Relaxed structures: amorphous SiO2/HfO2 with an oxide layer of 75% Ra and 25% Zr

Each slab has the added oxide between SiO2 below and HfO2 above. Learned potentials melted, quenched and relaxed it. DFT then relaxed only its middle, for up to 12 steps.

A slab (Hf24O106Ra6Si24Zr2), relaxed in r2SCAN:
162
Lattice="10.5 0 0 0 10.5 0 0 0 30" pbc="T T F"
O 6.88 1.986 5.389
O 9.453 3.037 5.378
O 0.9 5.006 5.482
O 8.8 5.603 5.603
O 7.811 8.13 5.624
O 8.746 0.333 5.762
O 3.539 5.602 5.78
O 6.226 5.941 5.882
O 4.389 0.881 6.041
Si 8.409 1.913 5.965
Si 9.922 4.499 5.998
O 1.839 7.519 5.992
O 4.967 3.49 6.087
Si 2.026 5.938 6.246
Si 7.684 6.596 6.225
Si 5.539 1.998 6.311
O 10.185 8.838 6.311
O 2.057 10.131 6.293
Si 4.941 5.082 6.398
Si 8.664 9.329 6.372
Si 1.22 8.806 6.735
Si 3.386 0.126 7.082
O 8.416 2.32 7.536
O 10.035 4.465 7.627
O 1.813 5.718 7.846
O 7.998 6.759 7.839
O 3.985 9.291 7.768
O 5.978 1.661 7.857
O 8.048 9.364 7.892
O 4.933 5.23 8.002
O 3.024 1.074 8.326
O 1.68 3.224 8.424
O 1.264 8.725 8.357
Si 0.859 4.606 8.541
O 5.887 7.891 8.551
Si 7.259 2.281 8.651
Si 7.469 8.053 8.691
Si 4.512 8.521 9.069
Si 2.755 2.355 9.258
O 6.712 3.687 9.287
Si 5.227 4.364 9.333
O 3.549 7.262 9.439
O 4.119 3.2 9.507
O 10.295 10.402 9.726
O 7.924 1.387 9.826
Si 0.853 9.167 9.848
O 0.355 4.913 10.05
O 7.747 8.181 10.268
O 4.699 9.46 10.364
Si 9.192 0.729 10.614
O 5.105 5.427 10.59
O 2.142 1.971 10.697
O 0.163 7.949 10.66
O 2.174 9.502 10.735
Si 3.777 6.376 10.779
O 2.605 5.354 11.136
O 10.047 1.885 11.346
Si 1.067 5.053 11.498
Si 3.567 9.12 11.49
O 8.538 10.234 11.703
Si 7.809 8.792 11.793
Si 1.062 2.101 11.917
O 3.796 7.525 11.923
Si 10.455 7.724 12.266
O 1.018 3.694 12.372
O 0.404 6.147 12.489
O 8.84 7.742 12.548
O 6.471 8.796 12.658
O 3.746 9.93 12.834
O 1.444 1.232 13.179
O 0.708 8.744 13.21
Ra 6.756 6.098 13.84
Zr 5.315 9.689 14.311
Zr 2.037 10.063 14.301
O 6.762 0.404 14.87
O 2.508 8.227 15.144
O 3.787 0.206 15.245
Ra 0.093 4.264 15.213
O 4.694 5.253 15.226
O 9.109 1.721 15.252
O 5.361 8.027 15.272
O 8.726 5.992 15.489
Si 7.715 1.183 15.918
Hf 3.678 6.782 15.935
O 0.829 10.342 15.857
Ra 10.419 7.858 16.174
Ra 4.355 2.967 16.475
O 6.901 2.377 16.639
O 2.032 5.783 16.635
Hf 10.324 1.317 16.89
O 1.478 2.508 16.891
O 8.293 0.108 17.1
O 9.246 2.717 17.816
Ra 2.888 9.804 17.826
Ra 7.438 6.055 17.882
O 3.903 7.157 17.852
O 5.89 4.085 18.546
O 1.152 7.753 18.63
O 0.667 0.832 18.688
O 5.963 0.863 18.691
O 6.348 8.264 18.715
Hf 7.415 2.62 18.75
O 0.701 4.599 18.759
Hf 2.313 6.052 18.766
Hf 1.725 2.779 18.92
Hf 7.397 9.913 19.018
O 3.239 4.159 19.078
O 3.297 1.59 19.383
O 9.248 9.338 19.565
O 9.196 6.499 19.816
O 8.264 1.153 19.923
O 8.247 4.009 19.883
O 3.913 9.49 20.182
Hf 4.976 4.548 20.272
Hf 9.978 4.719 20.345
O 3.751 6.33 20.256
Hf 0.03 7.903 20.288
Hf 5.073 7.879 20.287
Hf 10.142 0.684 20.385
Hf 4.826 0.815 20.372
O 0.626 2.629 20.682
O 5.841 2.667 20.789
O 6.206 6.114 20.78
O 1.073 6.163 20.83
O 6.375 9.718 20.845
O 0.92 9.689 20.902
O 4.998 0.919 22.47
O 10.247 0.916 22.466
O 4.997 4.416 22.471
O 10.246 4.412 22.462
O 4.997 7.917 22.47
O 10.245 7.915 22.462
O 2.277 0.915 22.661
O 7.527 0.921 22.665
O 2.277 4.418 22.658
O 7.525 4.419 22.664
O 2.276 7.916 22.662
O 7.526 7.92 22.67
Hf 1.162 2.666 22.943
Hf 1.164 6.165 22.944
Hf 1.164 9.666 22.946
Hf 6.411 2.669 22.953
Hf 6.414 6.169 22.954
Hf 6.415 9.67 22.953
Hf 3.749 0.916 24.053
Hf 9.001 0.918 24.053
Hf 3.748 4.416 24.053
Hf 9.002 4.416 24.051
Hf 3.75 7.915 24.054
Hf 9.004 7.917 24.054
O 5.047 2.666 24.43
O 10.299 2.667 24.423
O 5.048 6.168 24.429
O 10.3 6.164 24.419
O 5.048 9.666 24.426
O 10.3 9.662 24.422
O 2.605 2.669 24.469
O 7.856 2.67 24.478
O 2.605 6.166 24.475
O 7.858 6.167 24.48
O 2.605 9.667 24.476
O 7.858 9.672 24.48

A slab (Hf24O106Ra6Si24Zr2), relaxed in r2SCAN:
162
Lattice="10.5 0 0 0 10.5 0 0 0 30" pbc="T T F"
O 8.882 0.385 5.046
O 0.942 1.291 5.14
O 3.593 0.827 5.273
O 0.524 9.231 5.269
O 6.196 0.616 5.359
O 0.556 6.672 5.501
Si 10.387 0.167 5.626
O 7.774 2.646 5.839
O 2.601 3.229 5.782
Si 7.65 1.052 5.892
Si 2.325 1.642 5.883
O 9.667 4.363 5.998
O 2.803 8.039 6.005
Si 1.197 8.036 6.122
O 5.389 7.23 6.188
Si 4.857 0.524 6.257
O 7.023 5.058 6.262
Si 8.195 3.984 6.618
O 4.294 5.002 6.593
Si 0.125 5.529 6.567
Si 5.708 5.776 6.85
Si 4.173 8.086 6.866
Si 2.924 4.26 6.997
O 4.696 9.592 6.958
O 10.269 0.291 7.237
O 1.544 5.079 7.227
O 7.701 0.554 7.444
O 2.305 1.253 7.486
O 4.858 1.587 7.515
O 9.619 6.216 7.661
O 0.794 8.129 7.719
O 8.791 8.791 8.141
Si 8.999 10.402 8.147
O 8.339 3.732 8.215
Si 3.509 1.893 8.392
O 3.242 3.494 8.402
O 5.988 5.991 8.438
O 3.883 7.493 8.36
Si 9.894 7.629 8.397
Si 4.842 6.622 9.4
O 9.234 0.554 9.575
O 3.858 1.747 9.929
Ra 10 3.334 9.879
O 9.971 7.353 10.022
O 4.067 5.425 10.206
O 5.518 7.661 10.468
O 5.267 10.285 10.539
Si 9.195 0.043 11.116
Si 4.669 1.177 11.192
Si 4.85 8.914 11.238
O 1.689 4.898 11.274
O 3.268 8.565 11.343
O 10.465 9.548 11.34
Si 10.255 7.948 11.535
O 7.878 9.722 11.491
Si 3.308 4.922 11.561
O 9.412 1.421 11.867
O 5.854 2.061 11.896
O 3.477 0.767 12.149
O 1.133 7.341 12.111
O 9.739 5.12 12.331
O 3.563 3.632 12.461
Si 2.659 7.577 12.476
Si 0.743 4.635 12.606
O 3.528 6.213 12.554
O 0.7 3.019 12.759
O 9.187 7.73 12.756
O 5.269 9.139 12.865
O 6.854 7.045 13.176
Hf 7.487 8.902 13.256
Si 6.585 2.289 13.393
Zr 2.506 1.929 13.487
O 7.847 3.492 13.528
O 7.497 0.955 13.672
Zr 8.254 5.764 13.733
Hf 9.491 1.974 13.789
O 2.916 8.186 13.948
O 1.389 5.146 14.019
O 0.793 0.987 14.153
Si 4.168 9.227 14.188
O 5.561 2.712 14.54
O 3.54 0.122 14.551
O 9.665 5.758 15.212
O 8.023 8.943 15.208
Ra 4.162 4.926 15.328
O 5.133 8.575 15.313
O 2.551 2.49 15.392
Si 0.541 4.919 15.439
O 10.474 3.36 15.527
O 7.068 5.996 15.54
O 9.179 1.261 15.652
Hf 0.845 1.455 16.212
Hf 6.599 7.791 16.358
O 0.416 9.983 16.447
Ra 4.65 1.195 16.62
O 1.531 5.382 16.61
Ra 7.911 3.553 16.736
Hf 8.941 10.038 16.86
Ra 1.628 7.981 17.492
O 6.84 9.541 17.584
O 4.722 3.672 17.714
O 5.383 6.972 17.675
O 1.951 1.381 17.912
O 9.205 8.396 18.008
O 9.319 0.993 18.214
O 6.389 1.615 18.806
O 3.993 10.234 18.829
O 9.905 3.723 18.949
O 7.047 4.945 18.981
Ra 2.067 4.114 19.225
Hf 5.548 3.3 19.421
Hf 6.049 10.177 19.382
Hf 5.836 6.582 19.564
Hf 2.358 0.521 19.719
O 10.37 6.584 19.733
O 0.892 9.47 19.732
Hf 8.921 5.172 19.938
Hf 9.547 1.89 19.953
Hf 9.626 8.488 19.973
O 4.498 5.184 20.111
O 5.224 8.434 20.079
O 3.957 2.026 20.182
O 0.951 1.846 20.385
O 7.811 7 20.358
O 8.03 10.084 20.365
O 8.041 3.233 20.524
O 5.701 10.481 21.52
O 5.707 3.379 21.593
O 5.705 6.808 21.755
O 9.088 5.156 21.992
O 9.13 1.511 22.054
O 9.19 8.522 22.062
O 3.238 10.393 22.066
Hf 4.598 1.675 22.18
O 3.327 6.913 22.228
Hf 4.71 8.602 22.188
O 3.278 3.441 22.263
Hf 4.662 5.114 22.27
Hf 7.618 3.38 22.469
Hf 7.617 6.883 22.469
Hf 7.618 10.381 22.472
O 6.728 1.63 23.094
O 0.703 3.371 23.125
O 6.729 5.131 23.087
O 0.702 6.876 23.128
O 6.727 8.631 23.096
O 0.701 10.375 23.137
Hf 10.139 1.629 23.842
Hf 10.141 5.129 23.829
Hf 10.14 8.629 23.837
O 3.78 1.627 24.015
O 3.782 5.131 24.014
O 3.784 8.629 24.025
Hf 2.453 3.376 24.062
Hf 2.454 6.877 24.064
Hf 2.454 10.374 24.067
O 8.925 3.378 24.188
O 8.923 6.873 24.184
O 8.923 10.375 24.195
O 1.414 1.629 24.911
O 1.414 5.124 24.902
O 1.413 8.623 24.909

A slab (Hf24O106Ra6Si24Zr2), relaxed in r2SCAN:
162
Lattice="10.5 0 0 0 10.5 0 0 0 30" pbc="T T F"
O 8.595 2.858 5.346
O 0.786 3.398 5.522
O 10.207 0.818 5.61
O 5.875 2.416 5.667
O 2.65 5.409 5.684
O 3.262 2.797 5.821
Si 10.053 2.413 5.948
O 3.583 8.041 5.894
O 1.741 9.798 5.886
O 4.184 0.282 6.106
Si 7.246 3.088 6.247
Si 2.167 3.931 6.225
O 9.866 8.601 6.304
Si 4.482 1.883 6.351
Si 0.245 10.005 6.42
O 7.181 4.684 6.529
O 5.073 6.066 6.458
Si 3.532 6.531 6.498
O 7.477 7.368 6.496
Si 3.209 9.513 6.482
Si 6.567 6.095 7.033
Si 8.673 8.107 7.328
O 10.048 2.59 7.558
O 7.49 2.323 7.656
O 4.572 2.184 7.94
O 2.063 4.099 7.86
O 2.935 6.519 8.019
O 0.291 10.341 8.01
O 3.147 9.309 8.084
O 8.343 9.506 8.123
Si 8.811 2.454 8.578
O 8.938 7.068 8.597
O 6.499 6.269 8.654
Si 2.335 5.307 8.93
Si 9.527 10.202 9.02
O 8.62 4.134 9.07
Si 8.043 5.77 9.308
Si 4.446 3.096 9.364
O 9.014 1.175 9.517
O 3.728 4.577 9.518
Si 3.311 9.219 9.721
O 6.019 3.275 9.84
O 1.103 5.464 9.901
O 3.267 7.674 10.336
O 9.732 9.285 10.289
O 4.729 9.831 10.281
O 3.739 2.316 10.639
O 2.129 9.983 10.608
O 7.992 6.009 10.851
O 6.608 1.028 11.127
Si 6.623 2.655 11.208
Si 0.797 5.727 11.453
O 0.027 7.102 11.527
Si 5.424 0.011 11.58
Si 9.768 8.467 11.633
O 8.045 3.265 11.673
O 10.35 1.913 11.778
Si 3.29 7.254 11.918
O 10.406 4.593 12.147
O 2.225 6.022 12.196
Si 1.867 9.857 12.225
Si 4.031 2.401 12.276
Si 9.575 3.192 12.291
O 5.564 3.111 12.377
O 8.401 8.26 12.435
O 4.374 0.794 12.541
O 4.655 6.89 12.643
O 0.264 9.397 12.562
O 6.079 9.432 12.617
O 2.832 8.636 12.703
Ra 6.958 5.604 13.017
O 1.817 0.57 13.246
O 3.146 3.056 13.39
Si 7.488 9.189 13.427
Zr 10.238 0.876 13.591
O 8.383 10.456 13.807
O 9.424 2.905 13.896
Zr 4.796 7.934 14.581
O 7.047 8.243 14.645
Ra 2.596 4.949 15.187
O 2.902 7.489 15.153
O 5.254 6.258 15.411
O 0.093 0.767 15.471
Ra 2.862 1.171 15.848
O 4.399 9.308 16.002
Ra 9.697 8.821 16.327
Ra 9.38 2.814 16.659
O 1.258 6.808 16.97
Hf 2.975 8.205 17.034
O 1.505 3.215 17.079
O 1.708 9.64 17.19
Ra 6.429 6.396 17.856
O 7.805 8.654 18.404
O 7.785 4.194 18.477
O 7.719 1.215 18.629
O 5.037 4.221 18.645
O 4.918 8.622 18.561
O 10.322 4.67 18.721
O 2.437 1.225 18.782
O 5.189 1.191 18.768
O 10.433 1.213 18.792
Hf 0.937 6.405 18.893
O 10.408 8.324 18.851
Hf 1.333 3.04 19.067
O 2.503 7.778 19.106
Hf 6.504 10.034 19.074
Hf 6.476 2.842 19.184
Hf 1.204 10.082 19.185
O 2.352 5.022 19.267
O 7.968 6.455 20.169
Hf 3.813 1.2 20.297
Hf 9.071 1.223 20.336
Hf 3.991 4.578 20.298
Hf 8.964 4.68 20.252
Hf 8.954 8.205 20.264
Hf 3.996 8.315 20.331
O 2.694 9.948 20.544
O 2.749 2.927 20.551
O 7.866 9.986 20.589
O 7.874 2.914 20.669
O 10.431 2.963 20.729
O 4.811 6.457 20.676
O 5.232 2.892 20.83
O 10.453 6.47 20.759
O 5.245 9.96 20.774
O 10.41 10.021 20.798
O 4.011 1.205 22.444
O 9.261 1.21 22.438
O 4.007 4.708 22.442
O 9.256 4.71 22.439
O 4.01 8.208 22.445
O 9.259 8.202 22.442
O 1.287 1.203 22.64
O 6.539 1.205 22.631
O 1.285 4.705 22.645
O 6.534 4.705 22.632
O 1.287 8.198 22.643
O 6.536 8.205 22.633
Hf 0.172 2.954 22.926
Hf 5.421 2.954 22.923
Hf 0.17 6.452 22.932
Hf 5.42 6.455 22.922
Hf 0.174 9.952 22.925
Hf 5.42 9.955 22.926
Hf 2.758 1.202 24.029
Hf 8.008 1.205 24.021
Hf 2.759 4.702 24.03
Hf 8.005 4.704 24.023
Hf 2.758 8.201 24.032
Hf 8.005 8.203 24.024
O 4.051 2.954 24.396
O 6.858 2.954 24.449
O 9.299 2.957 24.394
O 4.054 6.455 24.398
O 6.858 6.455 24.447
O 9.3 6.454 24.403
O 4.051 9.957 24.401
O 6.859 9.955 24.45
O 9.3 9.957 24.392
O 1.609 2.953 24.456
O 1.611 6.452 24.462
O 1.609 9.951 24.455

A slab (Hf24O106Ra6Si24Zr2), relaxed in r2SCAN:
162
Lattice="10.5 0 0 0 10.5 0 0 0 30" pbc="T T F"
O 8.186 3.61 5.332
O 2.804 2.815 5.351
O 5.684 2.677 5.499
O 4.209 0.537 5.562
O 9.304 6.249 5.589
O 7.726 0.898 5.716
O 0.268 4.088 5.672
O 0.856 7.983 5.774
Si 4.201 2.12 5.924
Si 7.235 2.443 6.007
Si 9.264 4.665 6.006
O 8.827 8.846 6.015
O 6.186 9.282 5.995
O 3.549 8.567 6.082
Si 1.425 3.113 6.243
Si 9.853 7.605 6.325
Si 4.667 9.713 6.383
Si 7.643 9.903 6.408
O 0.707 1.694 6.637
Si 2.077 8.446 6.757
O 1.689 9.894 7.362
O 4.124 2.274 7.53
O 7.365 2.613 7.629
O 1.978 3.761 7.628
O 8.797 4.752 7.56
Si 0.971 0.713 7.92
O 2.145 7.383 7.99
O 10.065 7.369 7.952
O 4.688 10.034 7.971
O 7.71 10.076 8.019
Si 2.926 2.761 8.497
Si 7.881 3.848 8.547
O 10.11 0.345 8.682
O 1.993 1.491 8.927
Si 0.854 7.152 8.955
O 7.095 5.091 9.264
Si 8.65 10.43 9.275
O 0.885 5.627 9.492
Si 4.811 9.762 9.54
O 8.741 3.211 9.802
O 3.224 3.531 9.863
O 5.788 3.015 10.003
O 6.102 8.882 10.014
O 7.704 0.975 10.086
O 5.043 0.702 10.194
O 0.91 8.085 10.262
O 3.53 9.147 10.312
O 8.963 9.274 10.351
O 4.922 5.438 10.544
Si 6.313 1.576 10.589
Si 4.537 3.873 10.673
Si 6.553 5.485 10.732
Si 0.51 5.161 10.983
O 0.539 3.537 11.192
Si 9.33 3.582 11.284
O 9.393 5.253 11.283
O 7.034 6.888 11.318
Si 6.406 8.344 11.519
Si 0.998 7.735 11.845
O 6.856 4.456 11.97
Si 3.598 9.222 11.963
Si 9.118 9.441 11.982
O 1.255 6.128 12.051
O 6.415 1.795 12.192
O 4.464 3.489 12.255
O 5.002 8.382 12.356
O 7.523 9.125 12.444
O 10.045 8.117 12.475
O 2.258 8.457 12.526
O 3.696 0.141 12.605
O 9.77 0.221 12.571
O 8.897 2.942 12.65
Si 6.028 3.29 12.793
Ra 1.538 1.468 13.419
O 6.293 3.25 14.333
Ra 5.575 0.088 14.519
Hf 8.634 2.785 14.7
Ra 8.681 6.836 14.806
O 10.401 2.299 15.18
O 3.001 10.248 15.647
O 8.701 4.429 15.671
O 7.653 1.494 15.888
O 6.363 6.63 15.984
O 3.007 2.779 16.166
O 7.317 9.264 16.417
Ra 5.57 3.894 16.924
Ra 2.629 7.953 16.88
O 0.043 7.153 16.956
Hf 3.034 1.091 17.062
O 5.251 0.789 17.195
Ra 0.431 3.731 17.272
Hf 7.407 0.484 17.513
Zr 6.576 7.711 17.532
O 1.127 0.992 17.869
O 4.794 7.023 18.209
O 8.027 6.658 18.533
O 8.941 1.625 18.668
Zr 9.927 7.535 18.738
O 8.838 9.427 18.825
O 3.469 9.84 18.8
O 3.656 2.141 18.936
O 6.528 2.073 18.91
O 6.294 9.547 18.862
O 2.647 5.904 19.183
Hf 10.393 0.308 19.26
Hf 5.056 0.647 19.378
O 0.914 8.857 19.383
O 6.12 4.952 19.848
O 10.344 5.936 19.851
Hf 4.605 6.263 19.99
O 1.038 3.51 20.081
Hf 7.83 2.117 20.449
Hf 7.784 5.859 20.484
Hf 2.515 9.434 20.497
Hf 2.537 2.334 20.559
Hf 1.568 5.322 20.647
O 6.285 7.459 20.609
Hf 7.453 9.213 20.573
O 1.286 0.654 20.65
O 6.472 0.545 20.903
O 9.021 0.52 21.008
O 8.557 3.996 20.959
O 3.485 7.68 21.046
O 8.834 7.691 21.016
O 3.771 0.561 21.067
O 3.452 4.177 21.067
O 2.38 2.326 22.674
O 7.631 2.334 22.677
O 2.385 5.832 22.673
O 7.633 5.831 22.678
O 2.383 9.338 22.677
O 7.634 9.331 22.677
O 4.909 2.33 22.871
O 10.159 2.332 22.873
O 4.911 5.832 22.874
O 10.161 5.83 22.867
O 4.913 9.332 22.868
O 10.161 9.331 22.875
Hf 3.794 0.58 23.161
Hf 9.046 0.581 23.161
Hf 3.798 4.081 23.157
Hf 9.045 4.081 23.161
Hf 3.799 7.583 23.159
Hf 9.047 7.58 23.161
Hf 1.132 2.33 24.26
Hf 6.379 2.33 24.261
Hf 1.133 5.829 24.256
Hf 6.383 5.83 24.264
Hf 1.133 9.331 24.262
Hf 6.382 9.331 24.261
O 2.425 0.583 24.637
O 7.674 0.583 24.632
O 2.427 4.08 24.627
O 7.676 4.083 24.636
O 2.427 7.583 24.628
O 7.677 7.581 24.634
O 5.233 0.58 24.687
O 10.484 0.582 24.688
O 5.235 4.081 24.685
O 10.486 4.084 24.686
O 5.236 7.584 24.689
O 10.486 7.578 24.687

A slab (Hf24O106Ra6Si24Zr2), relaxed in r2SCAN:
162
Lattice="10.5 0 0 0 10.5 0 0 0 30" pbc="T T F"
O 7.322 1.73 5.31
O 6.641 9.567 5.389
O 9.236 10.458 5.418
O 0.609 8.67 5.534
O 7.77 4.581 5.627
O 7.495 7.1 5.575
O 1.306 0.767 5.778
O 10.034 6.24 5.841
Si 7.697 0.242 5.862
O 2.22 6.694 6.035
O 4.83 7.526 5.977
Si 6.352 8.117 6.121
Si 0.179 10.134 6.073
O 3.028 2.708 6.248
Si 7.357 3.101 6.216
Si 8.454 5.959 6.218
O 4.219 4.967 6.338
Si 0.727 7.261 6.335
Si 3.73 6.478 6.602
O 5.844 3.1 6.833
Si 1.938 1.7 6.95
Si 4.263 3.494 7.004
O 8.655 2.882 7.145
O 7.672 0.173 7.496
O 6.643 8.289 7.704
O 0.143 10.117 7.703
O 0.671 2.4 7.751
O 8.443 6.073 7.851
O 0.541 7.594 7.936
O 2.887 0.908 8.037
O 3.634 6.554 8.199
Si 9.725 2.888 8.332
Si 7.491 9.409 8.505
O 3.903 3.24 8.597
Si 0.024 8.908 8.784
O 8.905 8.739 8.947
O 10.012 4.357 8.967
Si 8.794 5.372 9.245
Si 3.447 1.814 9.318
O 9.199 1.781 9.41
O 7.482 4.556 9.82
Si 3.512 6.37 9.782
O 7.181 10.38 9.835
O 4.459 0.729 9.992
O 2.805 5.021 10.241
O 0.706 9.171 10.199
O 5.048 6.504 10.288
Si 8.169 1.062 10.421
O 9.241 6.414 10.411
O 2.514 2.402 10.509
O 2.691 7.574 10.481
O 7.397 2.296 11.18
Si 2.141 3.873 11.183
Si 1.864 8.707 11.236
Si 7.179 3.9 11.291
O 5.156 8.912 11.359
Si 4.376 10.357 11.379
O 0.609 3.99 11.478
O 9.044 0.334 11.597
Si 5.484 7.34 11.594
O 2.799 9.957 11.622
Si 8.508 6.359 11.841
O 7.108 7.162 11.777
O 5.773 4.13 12.004
O 8.239 4.784 12.267
O 4.925 0.811 12.532
O 1.201 8.141 12.619
O 2.903 4.002 12.681
O 4.857 6.633 12.914
O 9.321 7.089 13.043
Si 8.603 10.475 13.118
O 7.251 9.653 13.354
Zr 4.55 4.595 13.51
Ra 10.44 2.952 13.625
Si 10.447 8.129 13.627
O 9.886 9.671 13.759
O 8.2 1.354 13.885
Hf 6.134 0.829 14.086
O 5.165 2.84 14.579
Ra 6.764 7.345 14.774
O 5.081 9.716 14.818
O 0.202 7.686 15.158
O 4.625 5.563 15.421
O 1.452 2.121 15.819
O 0.045 4.478 15.762
O 6.307 1.057 16.137
Hf 4.986 2.615 16.579
O 8.247 5.823 16.609
Zr 10.258 6.242 16.61
Hf 5.237 9.836 16.706
Ra 1.213 10.227 16.66
Hf 1.382 3.595 17.032
O 3.949 8.227 17.018
O 1.795 5.953 17.105
Hf 3.72 6.192 17.102
O 3.413 3.822 17.221
O 6.897 8.777 17.195
O 4.16 0.903 17.52
O 6.247 3.614 17.67
Hf 7.973 4.505 18.158
O 9.865 7.398 18.337
O 10.082 4.839 18.422
O 0.996 2.511 18.671
Hf 7.974 8.178 18.748
O 4.289 6.198 19.063
O 8.512 2.869 19.243
O 8.828 9.865 19.23
O 1.256 10.155 19.226
O 7.471 5.972 19.383
Ra 3.666 9.518 19.745
Ra 3.459 2.767 19.886
Hf 10.25 3.015 20.147
Hf 10.462 6.253 20.068
O 6.52 8.291 20.064
O 1.608 7.478 20.194
O 1.553 4.766 20.309
Hf 10.412 9.749 20.471
Hf 5.869 6.45 20.591
Ra 7.067 0.965 20.668
Hf 2.91 6.131 20.763
O 9.906 1.142 21.043
O 9.586 7.893 20.997
O 4.518 0.955 21.129
O 9.594 4.685 21.085
O 4.555 4.824 21.121
O 4.32 7.629 21.19
O 0.617 2.767 22.73
O 5.866 2.772 22.723
O 0.619 6.272 22.729
O 5.867 6.268 22.721
O 0.619 9.769 22.733
O 5.868 9.769 22.723
O 3.336 2.769 22.915
O 8.591 2.771 22.922
O 3.341 6.27 22.922
O 8.589 6.273 22.917
O 3.34 9.772 22.915
O 8.593 9.769 22.923
Hf 4.456 1.021 23.202
Hf 9.708 1.021 23.214
Hf 4.454 4.519 23.204
Hf 9.704 4.523 23.208
Hf 4.457 8.022 23.202
Hf 9.709 8.02 23.213
Hf 1.87 2.768 24.312
Hf 7.117 2.769 24.309
Hf 1.87 6.269 24.313
Hf 7.117 6.269 24.308
Hf 1.875 9.769 24.314
Hf 7.12 9.768 24.309
O 0.576 1.021 24.69
O 3.02 1.02 24.731
O 5.824 1.022 24.676
O 8.265 1.02 24.735
O 0.572 4.524 24.681
O 3.015 4.516 24.733
O 5.82 4.52 24.68
O 8.262 4.522 24.732
O 0.578 8.019 24.688
O 3.021 8.023 24.732
O 5.824 8.021 24.677
O 8.266 8.018 24.736

A slab (Hf24O106Ra6Si24Zr2), relaxed in r2SCAN:
162
Lattice="10.5 0 0 0 10.5 0 0 0 30" pbc="T T F"
O 9.89 1.242 5.228
O 2.17 0.05 5.269
O 4.675 0.869 5.294
O 7.197 1.579 5.471
O 4.207 8.718 5.63
O 5.341 3.475 5.749
Si 0.76 0.581 5.921
Si 3.661 10.243 5.899
Si 5.706 1.906 6.014
O 4.379 6.017 6.008
O 2.787 3.875 6.111
Si 8.631 1.666 6.221
Si 4.265 4.461 6.463
Si 4.683 7.5 6.621
O 0.191 9.733 6.628
O 1.183 1.843 6.847
O 8.65 3.185 6.81
O 0.354 4.46 6.779
O 6.298 7.531 6.882
Si 1.56 3.396 7.058
O 8.454 5.859 7.185
Si 9.352 4.511 7.414
O 8.646 0.603 7.464
O 3.704 10.429 7.524
O 5.608 1.663 7.631
Si 7.62 7.162 7.769
O 8.622 8.437 7.766
Si 9.533 9.768 7.771
O 3.813 7.754 7.977
O 4.452 4.374 8.087
Si 4.726 0.668 8.554
O 2.054 3.38 8.603
O 9.582 4.357 9.01
Si 3.208 4.403 9.198
O 7.004 6.794 9.221
O 10.196 9.918 9.21
O 6.116 10.461 9.237
Si 3.084 7.525 9.373
O 2.727 5.947 9.454
O 1.779 8.453 9.577
O 3.815 0.428 9.921
Si 0.583 9.238 10.359
O 4.144 8.147 10.451
O 3.553 3.827 10.637
Si 9.395 4.347 10.599
Si 6.673 0.216 10.758
Si 7.048 6.361 10.78
O 8.762 2.92 10.985
O 8.446 5.576 11.004
Si 4.151 9.691 10.974
O 6.502 1.78 11.201
O 8.108 10.153 11.171
O 0.995 0.014 11.29
O 5.815 5.402 11.261
O 10.315 8.144 11.271
O 0.214 4.487 11.518
O 5.572 9.946 11.691
O 7.109 7.614 11.77
O 2.849 1.773 12.009
Si 7.642 2.545 12.075
Si 3.266 3.31 12.137
O 3.158 9.691 12.25
Si 2.091 0.423 12.418
Zr 8.751 8.647 12.369
Si 5.774 4.715 12.769
O 4.658 3.52 12.917
O 7.185 3.861 12.897
O 2.159 4.062 13.048
Si 0.522 4.011 13.055
O 0.132 2.4 13.235
O 8.164 1.591 13.253
O 9.751 10.092 13.553
Si 9.665 1.237 13.824
O 1.706 0.523 13.961
O 5.739 5.74 13.963
Ra 5.244 8.351 14.022
O 10.388 4.763 14.29
O 8.223 8.16 14.332
Ra 8.002 5.494 15.397
O 2.844 8.646 15.424
O 6.658 10.32 15.406
O 9.66 1.101 15.484
Hf 8.49 9.767 15.534
Zr 1.487 9.935 15.657
O 10.431 8.762 16.427
Ra 0.778 3.057 16.523
O 5.705 7.397 16.476
Ra 5.038 1.307 16.821
O 2.314 0.579 16.973
O 8.677 3.361 17.205
Ra 3.231 6.917 17.327
O 8.159 9.337 17.494
O 2.993 4.351 17.707
Hf 6.513 8.217 17.948
O 8.183 6.815 18.066
Hf 9.784 8.274 18.283
O 0.879 7.052 18.706
O 6.8 1.269 18.793
O 5.308 9.632 18.833
Hf 8.041 2.801 18.893
O 0.122 9.857 19.2
O 0.968 3.136 19.267
O 6.543 4.082 19.286
O 5.954 6.894 19.392
Hf 2.708 4.024 19.542
O 3.951 2.541 19.92
Hf 7.811 5.971 19.921
Ra 2.733 10.458 19.935
O 8.969 4.362 20.093
O 9.371 7.19 20.329
O 3.002 7.578 20.343
O 9.155 1.793 20.354
Hf 6.425 10.492 20.4
O 8.176 9.731 20.493
O 3.992 5.064 20.744
Hf 0.912 7.054 20.704
Hf 5.425 3.572 20.904
Hf 10.441 3.283 20.956
Hf 4.768 7.022 21.027
Hf 9.94 10.477 20.97
O 1.144 5.081 21.272
O 6.265 1.766 21.436
O 5.831 8.743 21.435
O 0.938 1.55 21.482
O 6.443 5.404 21.493
O 0.888 8.905 21.498
O 4.981 3.475 23.104
O 10.232 3.469 23.1
O 4.974 6.984 23.108
O 10.226 6.979 23.101
O 4.972 10.482 23.105
O 10.222 10.479 23.098
O 2.259 3.476 23.292
O 7.509 3.477 23.292
O 2.252 6.978 23.299
O 7.501 6.979 23.302
O 2.25 10.479 23.299
O 7.5 10.478 23.3
Hf 1.138 1.728 23.584
Hf 6.387 1.729 23.587
Hf 1.143 5.224 23.583
Hf 6.392 5.226 23.588
Hf 1.137 8.729 23.585
Hf 6.385 8.73 23.593
Hf 3.725 3.476 24.686
Hf 8.976 3.473 24.683
Hf 3.723 6.979 24.69
Hf 8.976 6.976 24.685
Hf 3.721 10.48 24.689
Hf 8.973 10.477 24.685
O 2.573 1.732 25.114
O 5.016 1.729 25.061
O 7.826 1.73 25.113
O 10.266 1.723 25.058
O 2.579 5.226 25.112
O 5.019 5.227 25.057
O 7.831 5.225 25.113
O 10.27 5.223 25.051
O 2.574 8.729 25.112
O 5.014 8.734 25.065
O 7.826 8.728 25.115
O 10.266 8.729 25.055
